Relaxed structures from a DFT study of the solute Ag on the (0001) surface of Ru (P63/mmc); unreconstructed, on the vicinal (01-19) surface with terraces 10.5 Å wide on average, between A and B steps in turn, one Ag per 8.1 Å of step

They can include metastable forms, forms that only their symmetry keeps from distorting, and reference structures, such as a clean host or a free molecule. Many lattices were held, and may come from another functional.

A slab (1 Ag and 137 Ru atoms), relaxed in PBEsol with the first 69 atoms held:
138
Lattice="8.0601 0 0 4.0301 21.3647 0 0 0 24.2" pbc="T T F"
Ru 2.687 12.112 5.488
Ru 5.373 12.112 5.488
Ru 8.06 12.112 5.488
Ru 1.343 1.81 5.565
Ru 4.03 1.81 5.565
Ru 6.717 1.81 5.565
Ru 4.03 14.392 5.949
Ru 6.717 14.392 5.949
Ru 9.403 14.392 5.949
Ru 2.687 4.09 6.026
Ru 5.373 4.09 6.026
Ru 8.06 4.09 6.026
Ru 5.373 16.673 6.41
Ru 8.06 16.673 6.41
Ru 10.747 16.673 6.41
Ru 1.343 6.371 6.487
Ru 4.03 6.371 6.487
Ru 6.717 6.371 6.487
Ru 2.687 8.651 6.949
Ru 5.373 8.651 6.949
Ru 8.06 8.651 6.949
Ru 4.03 18.954 6.872
Ru 6.717 18.954 6.872
Ru 9.403 18.954 6.872
Ru 5.373 21.234 7.333
Ru 8.06 21.234 7.333
Ru 10.747 21.234 7.333
Ru 4.03 10.932 7.41
Ru 6.717 10.932 7.41
Ru 9.403 10.932 7.41
Ru 2.687 2.15 7.794
Ru 5.373 2.15 7.794
Ru 8.06 2.15 7.794
Ru 2.687 13.213 7.871
Ru 5.373 13.213 7.871
Ru 8.06 13.213 7.871
Ru 1.343 4.431 8.255
Ru 4.03 4.431 8.255
Ru 6.717 4.431 8.255
Ru 4.03 15.493 8.332
Ru 6.717 15.493 8.332
Ru 9.403 15.493 8.332
Ru 2.687 6.711 8.717
Ru 5.373 6.711 8.717
Ru 8.06 6.711 8.717
Ru 5.373 17.774 8.793
Ru 8.06 17.774 8.793
Ru 10.747 17.774 8.793
Ru 4.03 8.992 9.178
Ru 6.717 8.992 9.178
Ru 9.403 8.992 9.178
Ru 4.03 20.054 9.255
Ru 6.717 20.054 9.255
Ru 9.403 20.054 9.255
Ru 2.687 11.272 9.639
Ru 5.373 11.272 9.639
Ru 8.06 11.272 9.639
Ru 1.343 0.97 9.716
Ru 4.03 0.97 9.716
Ru 6.717 0.97 9.716
Ru 4.03 13.553 10.1
Ru 6.717 13.553 10.1
Ru 9.403 13.553 10.1
Ru 2.687 3.251 10.177
Ru 5.373 3.251 10.177
Ru 8.06 3.251 10.177
Ru 5.373 15.834 10.562
Ru 8.06 15.834 10.562
Ru 10.747 15.834 10.562
Ru 1.343 5.526 10.647
Ru 4.032 5.534 10.631
Ru 6.715 5.534 10.631
Ru 4.03 18.118 11.006
Ru 6.717 18.118 11.006
Ru 9.403 18.122 11.007
Ru 2.687 7.822 11.087
Ru 5.373 7.824 11.097
Ru 8.06 7.822 11.087
Ru 5.373 20.408 11.489
Ru 8.062 20.411 11.497
Ru 10.745 20.411 11.497
Ru 4.029 10.117 11.552
Ru 6.718 10.117 11.552
Ru 9.403 10.112 11.558
Ru 2.687 1.306 11.968
Ru 5.373 1.306 11.966
Ru 8.06 1.306 11.968
Ru 2.686 12.382 12.037
Ru 5.373 12.381 12.037
Ru 8.061 12.382 12.037
Ru 1.343 3.6 12.402
Ru 4.021 3.587 12.427
Ru 6.725 3.587 12.427
Ru 4.031 14.653 12.513
Ru 6.716 14.653 12.513
Ru 9.403 14.653 12.511
Ru 2.677 5.868 12.842
Ru 8.07 5.868 12.842
Ru 5.373 5.869 12.874
Ru 5.373 16.926 12.939
Ru 8.061 16.926 12.943
Ru 10.746 16.926 12.943
Ru 9.403 8.133 13.324
Ru 4.027 8.157 13.315
Ru 6.719 8.157 13.315
Ru 4.032 19.209 13.393
Ru 6.715 19.209 13.393
Ru 9.403 19.195 13.39
Ru 2.685 10.472 13.823
Ru 5.373 10.463 13.814
Ru 8.062 10.472 13.823
Ru 1.343 0.148 13.869
Ru 4.019 0.175 13.888
Ru 6.728 0.175 13.888
Ru 4.029 12.739 14.206
Ru 6.718 12.739 14.206
Ru 9.403 12.741 14.204
Ru 2.73 2.364 14.265
Ru 5.373 2.423 14.277
Ru 8.017 2.364 14.265
Ru 5.373 14.998 14.647
Ru 8.058 14.995 14.649
Ru 10.748 14.995 14.649
Ru 4.106 4.7 14.72
Ru 6.64 4.7 14.72
Ag 1.343 4.634 15.087
Ru 5.373 7.024 15.146
Ru 4.03 17.308 15.097
Ru 6.717 17.308 15.097
Ru 9.403 17.306 15.1
Ru 2.72 7.053 15.167
Ru 8.027 7.053 15.167
Ru 5.373 19.464 15.498
Ru 8.062 19.467 15.491
Ru 10.745 19.467 15.491
Ru 4.026 9.175 15.58
Ru 6.721 9.175 15.58
Ru 9.403 9.176 15.579

A slab (1 Ag and 137 Ru atoms), relaxed in PBEsol with the first 69 atoms held:
138
Lattice="8.0601 0 0 4.0301 21.3647 0 0 0 24.2" pbc="T T F"
Ru 2.687 12.112 5.488
Ru 5.373 12.112 5.488
Ru 8.06 12.112 5.488
Ru 1.343 1.81 5.565
Ru 4.03 1.81 5.565
Ru 6.717 1.81 5.565
Ru 4.03 14.392 5.949
Ru 6.717 14.392 5.949
Ru 9.403 14.392 5.949
Ru 2.687 4.09 6.026
Ru 5.373 4.09 6.026
Ru 8.06 4.09 6.026
Ru 5.373 16.673 6.41
Ru 8.06 16.673 6.41
Ru 10.747 16.673 6.41
Ru 1.343 6.371 6.487
Ru 4.03 6.371 6.487
Ru 6.717 6.371 6.487
Ru 2.687 8.651 6.949
Ru 5.373 8.651 6.949
Ru 8.06 8.651 6.949
Ru 4.03 18.954 6.872
Ru 6.717 18.954 6.872
Ru 9.403 18.954 6.872
Ru 5.373 21.234 7.333
Ru 8.06 21.234 7.333
Ru 10.747 21.234 7.333
Ru 4.03 10.932 7.41
Ru 6.717 10.932 7.41
Ru 9.403 10.932 7.41
Ru 2.687 2.15 7.794
Ru 5.373 2.15 7.794
Ru 8.06 2.15 7.794
Ru 2.687 13.213 7.871
Ru 5.373 13.213 7.871
Ru 8.06 13.213 7.871
Ru 1.343 4.431 8.255
Ru 4.03 4.431 8.255
Ru 6.717 4.431 8.255
Ru 4.03 15.493 8.332
Ru 6.717 15.493 8.332
Ru 9.403 15.493 8.332
Ru 2.687 6.711 8.717
Ru 5.373 6.711 8.717
Ru 8.06 6.711 8.717
Ru 5.373 17.774 8.793
Ru 8.06 17.774 8.793
Ru 10.747 17.774 8.793
Ru 4.03 8.992 9.178
Ru 6.717 8.992 9.178
Ru 9.403 8.992 9.178
Ru 4.03 20.054 9.255
Ru 6.717 20.054 9.255
Ru 9.403 20.054 9.255
Ru 2.687 11.272 9.639
Ru 5.373 11.272 9.639
Ru 8.06 11.272 9.639
Ru 1.343 0.97 9.716
Ru 4.03 0.97 9.716
Ru 6.717 0.97 9.716
Ru 4.03 13.553 10.1
Ru 6.717 13.553 10.1
Ru 9.403 13.553 10.1
Ru 2.687 3.251 10.177
Ru 5.373 3.251 10.177
Ru 8.06 3.251 10.177
Ru 5.373 15.834 10.562
Ru 8.06 15.834 10.562
Ru 10.747 15.834 10.562
Ru 1.344 5.531 10.633
Ru 4.029 5.531 10.633
Ru 6.717 5.532 10.64
Ru 4.03 18.123 11.007
Ru 6.717 18.124 11.009
Ru 9.404 18.123 11.007
Ru 2.687 7.828 11.101
Ru 5.372 7.82 11.092
Ru 8.061 7.82 11.092
Ru 4.037 10.115 11.534
Ru 9.396 10.115 11.534
Ru 5.374 20.415 11.493
Ru 8.059 20.415 11.493
Ru 10.747 20.414 11.491
Ru 6.717 10.119 11.569
Ru 2.687 1.311 11.96
Ru 5.373 1.31 11.963
Ru 8.061 1.31 11.963
Ru 2.687 12.404 12.005
Ru 5.369 12.374 12.051
Ru 8.065 12.374 12.051
Ru 1.342 3.583 12.421
Ru 4.032 3.583 12.421
Ru 6.717 3.575 12.422
Ru 4.036 14.663 12.509
Ru 6.717 14.656 12.507
Ru 9.398 14.663 12.509
Ru 2.687 5.857 12.878
Ru 5.368 5.864 12.873
Ru 8.065 5.864 12.873
Ru 5.377 16.938 12.941
Ru 8.057 16.938 12.941
Ru 10.747 16.941 12.938
Ru 4.043 8.114 13.329
Ru 6.717 8.14 13.337
Ru 9.391 8.114 13.329
Ru 4.03 19.216 13.392
Ru 6.717 19.221 13.396
Ru 9.404 19.216 13.392
Ru 1.345 0.166 13.879
Ru 4.029 0.166 13.879
Ru 6.717 0.157 13.881
Ru 5.428 10.445 13.858
Ru 8.006 10.445 13.858
Ag 2.687 10.519 13.958
Ru 4.08 12.831 14.235
Ru 6.717 12.753 14.218
Ru 9.354 12.831 14.235
Ru 2.687 2.422 14.265
Ru 5.375 2.419 14.269
Ru 8.058 2.419 14.269
Ru 5.368 14.997 14.64
Ru 8.066 14.997 14.64
Ru 10.747 15.021 14.641
Ru 1.344 4.677 14.724
Ru 4.03 4.677 14.724
Ru 6.717 4.665 14.718
Ru 4.034 17.316 15.097
Ru 6.717 17.346 15.104
Ru 9.4 17.316 15.097
Ru 2.687 6.971 15.156
Ru 5.368 6.965 15.169
Ru 8.065 6.965 15.169
Ru 5.368 19.477 15.499
Ru 8.066 19.477 15.499
Ru 10.747 19.472 15.498
Ru 6.717 9.108 15.628
Ru 4.109 9.059 15.662
Ru 9.325 9.059 15.662

A slab (1 Ag and 137 Ru atoms), relaxed in PBEsol with the first 69 atoms held:
138
Lattice="8.0601 0 0 4.0301 21.3647 0 0 0 24.2" pbc="T T F"
Ru 2.687 12.112 5.488
Ru 5.373 12.112 5.488
Ru 8.06 12.112 5.488
Ru 1.343 1.81 5.565
Ru 4.03 1.81 5.565
Ru 6.717 1.81 5.565
Ru 4.03 14.392 5.949
Ru 6.717 14.392 5.949
Ru 9.403 14.392 5.949
Ru 2.687 4.09 6.026
Ru 5.373 4.09 6.026
Ru 8.06 4.09 6.026
Ru 5.373 16.673 6.41
Ru 8.06 16.673 6.41
Ru 10.747 16.673 6.41
Ru 1.343 6.371 6.487
Ru 4.03 6.371 6.487
Ru 6.717 6.371 6.487
Ru 2.687 8.651 6.949
Ru 5.373 8.651 6.949
Ru 8.06 8.651 6.949
Ru 4.03 18.954 6.872
Ru 6.717 18.954 6.872
Ru 9.403 18.954 6.872
Ru 5.373 21.234 7.333
Ru 8.06 21.234 7.333
Ru 10.747 21.234 7.333
Ru 4.03 10.932 7.41
Ru 6.717 10.932 7.41
Ru 9.403 10.932 7.41
Ru 2.687 2.15 7.794
Ru 5.373 2.15 7.794
Ru 8.06 2.15 7.794
Ru 2.687 13.213 7.871
Ru 5.373 13.213 7.871
Ru 8.06 13.213 7.871
Ru 1.343 4.431 8.255
Ru 4.03 4.431 8.255
Ru 6.717 4.431 8.255
Ru 4.03 15.493 8.332
Ru 6.717 15.493 8.332
Ru 9.403 15.493 8.332
Ru 2.687 6.711 8.717
Ru 5.373 6.711 8.717
Ru 8.06 6.711 8.717
Ru 5.373 17.774 8.793
Ru 8.06 17.774 8.793
Ru 10.747 17.774 8.793
Ru 4.03 8.992 9.178
Ru 6.717 8.992 9.178
Ru 9.403 8.992 9.178
Ru 4.03 20.054 9.255
Ru 6.717 20.054 9.255
Ru 9.403 20.054 9.255
Ru 2.687 11.272 9.639
Ru 5.373 11.272 9.639
Ru 8.06 11.272 9.639
Ru 1.343 0.97 9.716
Ru 4.03 0.97 9.716
Ru 6.717 0.97 9.716
Ru 4.03 13.553 10.1
Ru 6.717 13.553 10.1
Ru 9.403 13.553 10.1
Ru 2.687 3.251 10.177
Ru 5.373 3.251 10.177
Ru 8.06 3.251 10.177
Ru 5.373 15.834 10.562
Ru 8.06 15.834 10.562
Ru 10.747 15.834 10.562
Ru 1.343 5.531 10.639
Ru 4.027 5.53 10.634
Ru 6.72 5.53 10.634
Ru 4.03 18.12 11.006
Ru 6.717 18.12 11.006
Ru 9.403 18.12 11.009
Ru 2.678 7.821 11.097
Ru 5.373 7.819 11.098
Ru 8.069 7.821 11.097
Ru 5.373 20.414 11.497
Ru 8.059 20.411 11.494
Ru 10.748 20.411 11.494
Ru 4.038 10.114 11.555
Ru 6.709 10.114 11.555
Ru 9.403 10.113 11.568
Ru 2.684 1.31 11.966
Ru 5.373 1.309 11.962
Ru 8.062 1.31 11.966
Ru 2.689 12.384 12.034
Ru 5.373 12.379 12.046
Ru 8.058 12.384 12.034
Ru 1.343 3.577 12.42
Ru 4.03 3.585 12.428
Ru 6.717 3.585 12.428
Ru 9.403 14.649 12.513
Ru 4.032 14.657 12.511
Ru 6.715 14.657 12.511
Ru 2.689 5.863 12.878
Ru 5.373 5.863 12.863
Ru 8.058 5.863 12.878
Ru 5.373 16.929 12.938
Ru 8.061 16.931 12.942
Ru 10.746 16.931 12.942
Ru 4.017 8.133 13.312
Ru 6.729 8.133 13.312
Ru 9.403 8.175 13.319
Ru 4.03 19.21 13.395
Ru 6.716 19.21 13.395
Ru 9.403 19.209 13.393
Ru 2.686 10.468 13.775
Ru 5.373 10.477 13.821
Ru 8.061 10.468 13.775
Ru 1.343 0.159 13.881
Ru 4.028 0.169 13.883
Ru 6.718 0.169 13.883
Ru 9.403 12.728 14.196
Ru 4.028 12.753 14.209
Ru 6.718 12.753 14.209
Ru 2.693 2.422 14.273
Ru 5.373 2.389 14.263
Ru 8.054 2.422 14.273
Ru 5.373 14.994 14.647
Ru 8.06 15.001 14.648
Ru 10.747 15.001 14.648
Ru 1.343 4.694 14.716
Ru 4.011 4.725 14.722
Ru 6.736 4.725 14.722
Ru 4.028 17.308 15.097
Ru 6.719 17.308 15.097
Ru 9.403 17.311 15.099
Ru 2.716 6.93 15.165
Ru 8.031 6.93 15.165
Ru 5.373 6.983 15.159
Ru 5.373 19.466 15.498
Ru 8.059 19.467 15.495
Ru 10.748 19.467 15.495
Ru 4.109 9.167 15.562
Ru 6.638 9.167 15.562
Ag 9.403 9.283 15.9

A slab (1 Ag and 138 Ru atoms), relaxed in PBEsol with the first 69 atoms held:
139
Lattice="8.0601 0 0 4.0301 21.3647 0 0 0 24.2" pbc="T T F"
Ru 2.687 12.112 5.488
Ru 5.373 12.112 5.488
Ru 8.06 12.112 5.488
Ru 1.343 1.81 5.565
Ru 4.03 1.81 5.565
Ru 6.717 1.81 5.565
Ru 4.03 14.392 5.949
Ru 6.717 14.392 5.949
Ru 9.403 14.392 5.949
Ru 2.687 4.09 6.026
Ru 5.373 4.09 6.026
Ru 8.06 4.09 6.026
Ru 5.373 16.673 6.41
Ru 8.06 16.673 6.41
Ru 10.747 16.673 6.41
Ru 1.343 6.371 6.487
Ru 4.03 6.371 6.487
Ru 6.717 6.371 6.487
Ru 2.687 8.651 6.949
Ru 5.373 8.651 6.949
Ru 8.06 8.651 6.949
Ru 4.03 18.954 6.872
Ru 6.717 18.954 6.872
Ru 9.403 18.954 6.872
Ru 5.373 21.234 7.333
Ru 8.06 21.234 7.333
Ru 10.747 21.234 7.333
Ru 4.03 10.932 7.41
Ru 6.717 10.932 7.41
Ru 9.403 10.932 7.41
Ru 2.687 2.15 7.794
Ru 5.373 2.15 7.794
Ru 8.06 2.15 7.794
Ru 2.687 13.213 7.871
Ru 5.373 13.213 7.871
Ru 8.06 13.213 7.871
Ru 1.343 4.431 8.255
Ru 4.03 4.431 8.255
Ru 6.717 4.431 8.255
Ru 4.03 15.493 8.332
Ru 6.717 15.493 8.332
Ru 9.403 15.493 8.332
Ru 2.687 6.711 8.717
Ru 5.373 6.711 8.717
Ru 8.06 6.711 8.717
Ru 5.373 17.774 8.793
Ru 8.06 17.774 8.793
Ru 10.747 17.774 8.793
Ru 4.03 8.992 9.178
Ru 6.717 8.992 9.178
Ru 9.403 8.992 9.178
Ru 4.03 20.054 9.255
Ru 6.717 20.054 9.255
Ru 9.403 20.054 9.255
Ru 2.687 11.272 9.639
Ru 5.373 11.272 9.639
Ru 8.06 11.272 9.639
Ru 1.343 0.97 9.716
Ru 4.03 0.97 9.716
Ru 6.717 0.97 9.716
Ru 4.03 13.553 10.1
Ru 6.717 13.553 10.1
Ru 9.403 13.553 10.1
Ru 2.687 3.251 10.177
Ru 5.373 3.251 10.177
Ru 8.06 3.251 10.177
Ru 5.373 15.834 10.562
Ru 8.06 15.834 10.562
Ru 10.747 15.834 10.562
Ru 1.343 5.532 10.637
Ru 4.03 5.531 10.637
Ru 6.717 5.532 10.637
Ru 4.03 18.12 11.008
Ru 6.717 18.121 11.01
Ru 9.403 18.121 11.01
Ru 2.686 7.82 11.094
Ru 5.374 7.82 11.094
Ru 8.06 7.82 11.095
Ru 5.373 20.413 11.495
Ru 8.06 20.416 11.494
Ru 10.747 20.413 11.495
Ru 4.03 10.112 11.565
Ru 6.712 10.113 11.558
Ru 9.408 10.113 11.558
Ru 2.685 1.312 11.966
Ru 5.375 1.312 11.966
Ru 8.06 1.312 11.967
Ru 2.695 12.381 12.031
Ru 5.365 12.381 12.031
Ru 8.06 12.384 12.036
Ru 1.341 3.587 12.427
Ru 4.03 3.587 12.425
Ru 6.719 3.587 12.427
Ru 4.03 14.654 12.511
Ru 6.715 14.66 12.509
Ru 9.406 14.66 12.509
Ru 2.687 5.862 12.876
Ru 5.373 5.862 12.876
Ru 8.06 5.868 12.88
Ru 5.372 16.93 12.943
Ru 8.06 16.928 12.945
Ru 10.748 16.93 12.943
Ru 4.03 8.137 13.321
Ru 6.715 8.145 13.32
Ru 9.406 8.145 13.32
Ru 4.03 19.215 13.396
Ru 6.719 19.213 13.398
Ru 9.402 19.213 13.398
Ru 2.688 10.464 13.824
Ru 5.372 10.464 13.824
Ru 8.06 10.451 13.784
Ru 1.343 0.161 13.882
Ru 4.03 0.162 13.88
Ru 6.717 0.161 13.882
Ru 4.03 12.741 14.206
Ru 6.695 12.761 14.204
Ru 9.425 12.761 14.204
Ru 2.688 2.429 14.27
Ru 5.372 2.429 14.27
Ru 8.06 2.428 14.273
Ru 5.374 14.998 14.648
Ru 10.746 14.998 14.648
Ru 1.341 4.693 14.727
Ru 4.03 4.685 14.724
Ru 6.719 4.693 14.727
Ru 8.06 14.994 14.654
Ru 4.03 17.317 15.1
Ru 6.715 17.309 15.098
Ru 9.405 17.309 15.098
Ru 2.685 7.008 15.16
Ru 5.375 7.008 15.16
Ru 8.06 7.021 15.167
Ru 5.375 19.466 15.5
Ru 8.06 19.464 15.501
Ru 10.745 19.466 15.5
Ru 4.03 9.165 15.583
Ru 6.702 9.166 15.605
Ru 9.418 9.166 15.605
Ag 8.06 11.556 16.277

A slab (1 Ag and 137 Ru atoms), relaxed in PBEsol with the first 69 atoms held:
138
Lattice="8.0601 0 0 4.0301 21.3647 0 0 0 24.2" pbc="T T F"
Ru 2.687 12.112 5.488
Ru 5.373 12.112 5.488
Ru 8.06 12.112 5.488
Ru 1.343 1.81 5.565
Ru 4.03 1.81 5.565
Ru 6.717 1.81 5.565
Ru 4.03 14.392 5.949
Ru 6.717 14.392 5.949
Ru 9.403 14.392 5.949
Ru 2.687 4.09 6.026
Ru 5.373 4.09 6.026
Ru 8.06 4.09 6.026
Ru 5.373 16.673 6.41
Ru 8.06 16.673 6.41
Ru 10.747 16.673 6.41
Ru 1.343 6.371 6.487
Ru 4.03 6.371 6.487
Ru 6.717 6.371 6.487
Ru 2.687 8.651 6.949
Ru 5.373 8.651 6.949
Ru 8.06 8.651 6.949
Ru 4.03 18.954 6.872
Ru 6.717 18.954 6.872
Ru 9.403 18.954 6.872
Ru 5.373 21.234 7.333
Ru 8.06 21.234 7.333
Ru 10.747 21.234 7.333
Ru 4.03 10.932 7.41
Ru 6.717 10.932 7.41
Ru 9.403 10.932 7.41
Ru 2.687 2.15 7.794
Ru 5.373 2.15 7.794
Ru 8.06 2.15 7.794
Ru 2.687 13.213 7.871
Ru 5.373 13.213 7.871
Ru 8.06 13.213 7.871
Ru 1.343 4.431 8.255
Ru 4.03 4.431 8.255
Ru 6.717 4.431 8.255
Ru 4.03 15.493 8.332
Ru 6.717 15.493 8.332
Ru 9.403 15.493 8.332
Ru 2.687 6.711 8.717
Ru 5.373 6.711 8.717
Ru 8.06 6.711 8.717
Ru 5.373 17.774 8.793
Ru 8.06 17.774 8.793
Ru 10.747 17.774 8.793
Ru 4.03 8.992 9.178
Ru 6.717 8.992 9.178
Ru 9.403 8.992 9.178
Ru 4.03 20.054 9.255
Ru 6.717 20.054 9.255
Ru 9.403 20.054 9.255
Ru 2.687 11.272 9.639
Ru 5.373 11.272 9.639
Ru 8.06 11.272 9.639
Ru 1.343 0.97 9.716
Ru 4.03 0.97 9.716
Ru 6.717 0.97 9.716
Ru 4.03 13.553 10.1
Ru 6.717 13.553 10.1
Ru 9.403 13.553 10.1
Ru 2.687 3.251 10.177
Ru 5.373 3.251 10.177
Ru 8.06 3.251 10.177
Ru 5.373 15.834 10.562
Ru 8.06 15.834 10.562
Ru 10.747 15.834 10.562
Ru 1.343 5.527 10.638
Ru 4.03 5.536 10.633
Ru 6.716 5.536 10.633
Ru 4.031 18.12 11.011
Ru 6.716 18.12 11.011
Ru 9.403 18.12 11.007
Ru 2.685 7.824 11.092
Ru 5.373 7.825 11.092
Ru 8.061 7.824 11.092
Ru 5.373 20.415 11.471
Ru 8.05 20.418 11.504
Ru 10.757 20.418 11.504
Ru 4.029 10.114 11.558
Ru 6.718 10.114 11.558
Ru 9.403 10.117 11.556
Ru 2.684 1.316 11.944
Ru 8.063 1.316 11.944
Ru 5.373 1.315 11.955
Ru 2.686 12.378 12.033
Ru 5.373 12.38 12.032
Ru 8.061 12.378 12.033
Ru 1.343 3.589 12.434
Ru 4.029 3.604 12.418
Ru 6.718 3.604 12.418
Ru 4.029 14.648 12.51
Ru 6.718 14.648 12.51
Ru 9.403 14.646 12.508
Ru 2.686 5.876 12.871
Ru 5.373 5.879 12.872
Ru 8.061 5.876 12.871
Ru 5.373 16.919 12.944
Ru 8.062 16.931 12.94
Ru 10.745 16.931 12.94
Ru 4.031 8.146 13.321
Ru 6.715 8.146 13.321
Ru 9.403 8.145 13.324
Ru 4.035 19.191 13.418
Ru 6.712 19.191 13.418
Ru 9.403 19.209 13.393
Ru 2.683 10.467 13.823
Ru 5.373 10.467 13.82
Ru 8.063 10.467 13.823
Ru 4.085 0.163 13.882
Ru 6.661 0.163 13.882
Ag 1.343 0.181 14.193
Ru 4.03 12.732 14.202
Ru 6.716 12.732 14.202
Ru 9.403 12.73 14.205
Ru 5.373 2.442 14.255
Ru 2.738 2.516 14.287
Ru 8.009 2.516 14.287
Ru 5.373 14.963 14.644
Ru 8.063 14.981 14.644
Ru 10.744 14.981 14.644
Ru 1.343 4.705 14.731
Ru 4.021 4.692 14.715
Ru 6.726 4.692 14.715
Ru 4.017 17.258 15.098
Ru 6.73 17.258 15.098
Ru 9.403 17.315 15.102
Ru 2.689 7.019 15.163
Ru 5.373 7.042 15.169
Ru 8.058 7.019 15.163
Ru 8.056 19.442 15.501
Ru 10.751 19.442 15.501
Ru 4.028 9.176 15.585
Ru 6.719 9.176 15.585
Ru 9.403 9.178 15.584
Ru 5.373 19.273 15.601

A slab (1 Ag and 137 Ru atoms), relaxed in PBEsol with the first 69 atoms held:
138
Lattice="8.0601 0 0 4.0301 21.3647 0 0 0 24.2" pbc="T T F"
Ru 2.687 12.112 5.488
Ru 5.373 12.112 5.488
Ru 8.06 12.112 5.488
Ru 1.343 1.81 5.565
Ru 4.03 1.81 5.565
Ru 6.717 1.81 5.565
Ru 4.03 14.392 5.949
Ru 6.717 14.392 5.949
Ru 9.403 14.392 5.949
Ru 2.687 4.09 6.026
Ru 5.373 4.09 6.026
Ru 8.06 4.09 6.026
Ru 5.373 16.673 6.41
Ru 8.06 16.673 6.41
Ru 10.747 16.673 6.41
Ru 1.343 6.371 6.487
Ru 4.03 6.371 6.487
Ru 6.717 6.371 6.487
Ru 2.687 8.651 6.949
Ru 5.373 8.651 6.949
Ru 8.06 8.651 6.949
Ru 4.03 18.954 6.872
Ru 6.717 18.954 6.872
Ru 9.403 18.954 6.872
Ru 5.373 21.234 7.333
Ru 8.06 21.234 7.333
Ru 10.747 21.234 7.333
Ru 4.03 10.932 7.41
Ru 6.717 10.932 7.41
Ru 9.403 10.932 7.41
Ru 2.687 2.15 7.794
Ru 5.373 2.15 7.794
Ru 8.06 2.15 7.794
Ru 2.687 13.213 7.871
Ru 5.373 13.213 7.871
Ru 8.06 13.213 7.871
Ru 1.343 4.431 8.255
Ru 4.03 4.431 8.255
Ru 6.717 4.431 8.255
Ru 4.03 15.493 8.332
Ru 6.717 15.493 8.332
Ru 9.403 15.493 8.332
Ru 2.687 6.711 8.717
Ru 5.373 6.711 8.717
Ru 8.06 6.711 8.717
Ru 5.373 17.774 8.793
Ru 8.06 17.774 8.793
Ru 10.747 17.774 8.793
Ru 4.03 8.992 9.178
Ru 6.717 8.992 9.178
Ru 9.403 8.992 9.178
Ru 4.03 20.054 9.255
Ru 6.717 20.054 9.255
Ru 9.403 20.054 9.255
Ru 2.687 11.272 9.639
Ru 5.373 11.272 9.639
Ru 8.06 11.272 9.639
Ru 1.343 0.97 9.716
Ru 4.03 0.97 9.716
Ru 6.717 0.97 9.716
Ru 4.03 13.553 10.1
Ru 6.717 13.553 10.1
Ru 9.403 13.553 10.1
Ru 2.687 3.251 10.177
Ru 5.373 3.251 10.177
Ru 8.06 3.251 10.177
Ru 5.373 15.834 10.562
Ru 8.06 15.834 10.562
Ru 10.747 15.834 10.562
Ru 1.343 5.532 10.636
Ru 4.03 5.532 10.636
Ru 6.717 5.53 10.637
Ru 4.025 18.122 11.007
Ru 6.717 18.114 11.011
Ru 9.408 18.122 11.007
Ru 2.687 7.821 11.092
Ru 5.373 7.823 11.092
Ru 8.061 7.823 11.092
Ru 5.372 20.413 11.489
Ru 8.061 20.413 11.489
Ru 10.747 20.408 11.505
Ru 4.029 10.113 11.559
Ru 6.717 10.114 11.557
Ru 9.404 10.113 11.559
Ru 2.687 1.304 11.97
Ru 5.37 1.318 11.965
Ru 8.064 1.318 11.965
Ru 2.687 12.38 12.037
Ru 5.372 12.379 12.039
Ru 8.061 12.379 12.039
Ru 1.343 3.588 12.424
Ru 4.031 3.588 12.424
Ru 6.717 3.589 12.428
Ru 4.03 14.651 12.508
Ru 6.717 14.654 12.51
Ru 9.403 14.651 12.508
Ru 2.687 5.866 12.873
Ru 5.374 5.865 12.874
Ru 8.06 5.865 12.874
Ru 5.366 16.92 12.937
Ru 8.068 16.92 12.937
Ru 10.747 16.936 12.952
Ru 4.03 8.137 13.32
Ru 6.717 8.139 13.319
Ru 9.403 8.137 13.32
Ru 4.017 19.235 13.387
Ru 6.717 19.213 13.362
Ru 9.417 19.235 13.387
Ru 6.717 0.171 13.833
Ru 2.687 10.465 13.82
Ru 5.371 10.471 13.826
Ru 8.063 10.471 13.826
Ru 1.342 0.156 13.88
Ru 4.032 0.156 13.88
Ru 4.028 12.733 14.202
Ru 6.717 12.703 14.197
Ru 9.405 12.733 14.202
Ru 2.687 2.433 14.27
Ru 5.366 2.436 14.272
Ru 8.068 2.436 14.272
Ru 5.359 15.029 14.648
Ru 8.074 15.029 14.648
Ru 1.343 4.693 14.724
Ru 4.03 4.693 14.724
Ru 6.717 4.691 14.728
Ru 10.747 15.003 14.657
Ru 4.076 17.239 15.089
Ru 9.358 17.239 15.089
Ru 6.717 17.3 15.069
Ru 2.687 7.011 15.162
Ru 5.373 7.013 15.161
Ru 8.061 7.013 15.161
Ru 5.442 19.466 15.492
Ru 7.991 19.466 15.492
Ru 4.031 9.169 15.582
Ru 6.717 9.171 15.58
Ru 9.402 9.169 15.582
Ag 10.747 19.571 15.825
